Relaxed crystal structures

La2NiAl6Si4 (R-3m), relaxed in r2SCAN:
{"group": "R-3m", "cell": {"a": 4.144, "c": 52.792}, "sites": [["La", "6c", 0, 0, 0.4314], ["Ni", "3a", 0, 0, 0], ["Al", "6c", 0, 0, 0.0453], ["Al", "6c", 0, 0, 0.1842], ["Al", "6c", 0, 0, 0.321], ["Si", "6c", 0, 0, 0.136], ["Si", "6c", 0, 0, 0.2709]]}

La3Ni2Si3 (Cmcm), relaxed in r2SCAN:
{"group": "Cmcm", "cell": {"a": 4.139, "b": 11.009, "c": 15.388}, "sites": [["La", "4c", 0, 0.0639, 0.25], ["La", "8f", 0, 0.3525, 0.0936], ["Ni", "8f", 0, 0.3619, 0.6199], ["Si", "4c", 0, 0.7674, 0.25], ["Si", "8f", 0, 0.0787, 0.0539]]}

Ni8Si (I4/mmm), relaxed in PBEsol:
{"group": "I4/mmm", "cell": {"a": 7.314, "c": 3.483}, "sites": [["Ni", "8h", 0.335, 0.335, 0], ["Ni", "8i", 0.332, 0, 0], ["Si", "2a", 0, 0, 0]]}

Ni5Si (P4/mmm), relaxed in r2SCAN:
{"group": "P4/mmm", "cell": {"a": 3.481, "c": 10.363}, "sites": [["Ni", "2f", 0, 0.5, 0], ["Ni", "2h", 0.5, 0.5, 0.1654], ["Ni", "4i", 0, 0.5, 0.332], ["Ni", "1b", 0, 0, 0.5], ["Ni", "1d", 0.5, 0.5, 0.5], ["Si", "2g", 0, 0, 0.1674]]}

La3Ni2Si3 (Cmcm), relaxed in r2SCAN:
{"group": "Cmcm", "cell": {"a": 4.073, "b": 11.519, "c": 14.428}, "sites": [["La", "4c", 0, 0.1391, 0.25], ["La", "8f", 0, 0.4309, 0.1019], ["Ni", "8f", 0, 0.2724, 0.605], ["Si", "4c", 0, 0.8363, 0.25], ["Si", "8f", 0, 0.1734, 0.0389]]}
